Relaxed structures: Pm-3m TiRe(100) on Fm-3m Cu(111)

3 cells of TiRe(100) on 5 of Cu(111), with [011] along [1-21]; the film is strained by −0.2% and −4.0% in the plane and +2.6% along its normal. The learned potential PET-MAD placed the film on the substrate, for up to three pairs of terminations. DFT then relaxed up to 6 Å on each side of the interface, with the rest of the substrate held and the rest of the film rigid, and the same atoms of each slab alone.

The interface (30 Cu, 12 Re and 12 Ti atoms), relaxed in r2SCAN+rVV10:
54
Lattice="0 4.3716 0 -6.3098 -2.1858 0 0 0 38.4" pbc="T T F"
Cu -5.047 -1.462 7.546
Cu -3.785 0.724 7.546
Cu -1.261 0.724 7.546
Cu -2.523 2.909 7.546
Cu 0.001 2.909 7.546
Cu -3.786 -0.734 9.574
Cu -5.048 1.452 9.574
Cu -2.524 1.452 9.574
Cu 0 1.452 9.574
Cu -1.262 3.638 9.574
Cu -6.305 -2.184 11.606
Cu -5.043 0.002 11.606
Cu -2.519 0.002 11.606
Cu -3.781 2.188 11.606
Cu -1.257 2.188 11.606
Cu -2.523 2.921 13.644
Cu -5.05 -1.459 13.658
Cu -3.796 0.733 13.652
Cu -1.268 0.729 13.655
Cu 0 2.917 13.672
Cu -3.78 -0.722 15.684
Cu -0.005 1.427 15.7
Cu -5.043 1.479 15.74
Cu -2.542 1.48 15.678
Cu -1.256 3.643 15.718
Cu -5.067 -0.018 17.68
Cu -2.547 0.05 17.699
Cu -1.278 2.125 17.709
Cu -3.791 2.265 17.878
Cu -0.029 4.272 17.935
Re -6.233 -0.649 19.903
Re -3.93 0.682 19.885
Re -1.975 3.266 19.888
Ti -4.054 -1.176 21.543
Ti -6.151 1.197 21.53
Ti -1.943 1.095 21.553
Re -6.157 -1.053 23.073
Re -4.046 1.072 23.078
Re -1.947 3.286 23.088
Ti -4.053 -1.089 24.665
Ti -6.152 1.11 24.663
Ti -1.948 1.102 24.669
Re -6.154 -1.081 26.244
Re -4.051 1.105 26.244
Re -1.948 3.291 26.244
Ti -4.051 -1.078 27.812
Ti -6.154 1.108 27.812
Ti -1.947 1.108 27.812
Re -6.156 -1.081 29.45
Re -4.053 1.105 29.45
Re -1.949 3.291 29.45
Ti -4.05 -1.078 30.879
Ti -6.153 1.108 30.879
Ti -1.947 1.108 30.879

The strained slab of Pm-3m TiRe(100) alone (12 Re and 12 Ti atoms), relaxed in r2SCAN+rVV10:
24
Lattice="0 4.3716 0 -6.3098 -2.1858 0 0 0 24" pbc="T T F"
Re -1.952 2.806 6.548
Re -5.955 -0.868 6.563
Re -4.286 1.339 6.555
Ti -4.022 -1.04 8.149
Ti -1.96 1.015 8.1
Ti -6.202 1.143 8.151
Re -6.153 -1.073 9.675
Re -4.078 1.12 9.672
Re -1.962 3.252 9.688
Ti -4.06 -1.081 11.266
Ti -6.169 1.103 11.266
Ti -1.963 1.094 11.258
Re -6.168 -1.09 12.835
Re -4.065 1.096 12.835
Re -1.962 3.282 12.835
Ti -4.065 -1.087 14.403
Ti -6.168 1.099 14.403
Ti -1.961 1.099 14.403
Re -6.17 -1.09 16.042
Re -4.067 1.096 16.042
Re -1.963 3.282 16.042
Ti -4.064 -1.087 17.47
Ti -6.167 1.099 17.47
Ti -1.961 1.099 17.47

The interface (30 Cu, 12 Re and 12 Ti atoms), relaxed in r2SCAN+rVV10:
54
Lattice="0 4.3716 0 -6.3098 -2.1858 0 0 0 38.4" pbc="T T F"
Cu -5.047 -1.462 7.552
Cu -3.785 0.724 7.552
Cu -1.261 0.724 7.552
Cu -2.523 2.909 7.552
Cu 0.001 2.909 7.552
Cu -3.786 -0.734 9.58
Cu -5.048 1.452 9.58
Cu -2.524 1.452 9.58
Cu 0 1.452 9.58
Cu -1.262 3.638 9.58
Cu -6.305 -2.184 11.612
Cu -5.043 0.002 11.612
Cu -2.519 0.002 11.612
Cu -3.781 2.188 11.612
Cu -1.257 2.188 11.612
Cu -5.049 -1.432 13.628
Cu -0.018 2.926 13.647
Cu -3.769 0.737 13.652
Cu -1.278 0.714 13.688
Cu -2.513 2.897 13.689
Cu -5.044 1.508 15.604
Cu -3.756 -0.706 15.668
Cu -0.023 1.486 15.656
Cu -2.5 1.439 15.822
Cu -1.284 3.626 15.8
Cu -5.049 0.082 17.55
Cu -6.274 -2.115 17.668
Cu -3.841 2.258 17.699
Cu -1.18 2.235 18.04
Cu -2.602 0.05 18.079
Ti -5.007 0.029 20.022
Ti -0.791 0.034 20.041
Ti -2.912 2.22 20.043
Re -2.904 0.034 21.515
Re -5.006 2.218 21.534
Re -0.799 2.219 21.517
Ti -5.006 0.034 23.129
Ti -0.802 0.034 23.128
Ti -2.901 2.22 23.127
Re -2.903 0.035 24.719
Re -5.007 2.22 24.719
Re -0.8 2.22 24.719
Ti -5.007 0.035 26.282
Ti -0.8 0.035 26.282
Ti -2.904 2.22 26.282
Re -2.904 0.035 27.871
Re -5.007 2.22 27.871
Re -0.801 2.22 27.871
Ti -5.004 0.037 29.438
Ti -0.797 0.037 29.438
Ti -2.901 2.223 29.438
Re -2.897 0.039 30.903
Re -5 2.225 30.903
Re -0.794 2.225 30.903

The strained slab of Pm-3m TiRe(100) alone (12 Re and 12 Ti atoms), relaxed in r2SCAN+rVV10:
24
Lattice="0 4.3716 0 -6.3098 -2.1858 0 0 0 24" pbc="T T F"
Ti -5.003 0.028 6.594
Ti -0.796 0.028 6.594
Ti -2.899 2.213 6.594
Re -2.901 0.026 8.007
Re -5.004 2.212 8.007
Re -0.797 2.212 8.007
Ti -5.004 0.025 9.65
Ti -0.798 0.025 9.65
Ti -2.901 2.211 9.65
Re -2.901 0.025 11.232
Re -5.005 2.211 11.232
Re -0.798 2.211 11.232
Ti -5.004 0.025 12.796
Ti -0.797 0.025 12.796
Ti -2.901 2.211 12.796
Re -2.901 0.025 14.385
Re -5.005 2.21 14.385
Re -0.798 2.21 14.385
Ti -5.001 0.027 15.952
Ti -0.795 0.027 15.952
Ti -2.898 2.213 15.952
Re -2.894 0.029 17.417
Re -4.998 2.215 17.417
Re -0.791 2.215 17.417
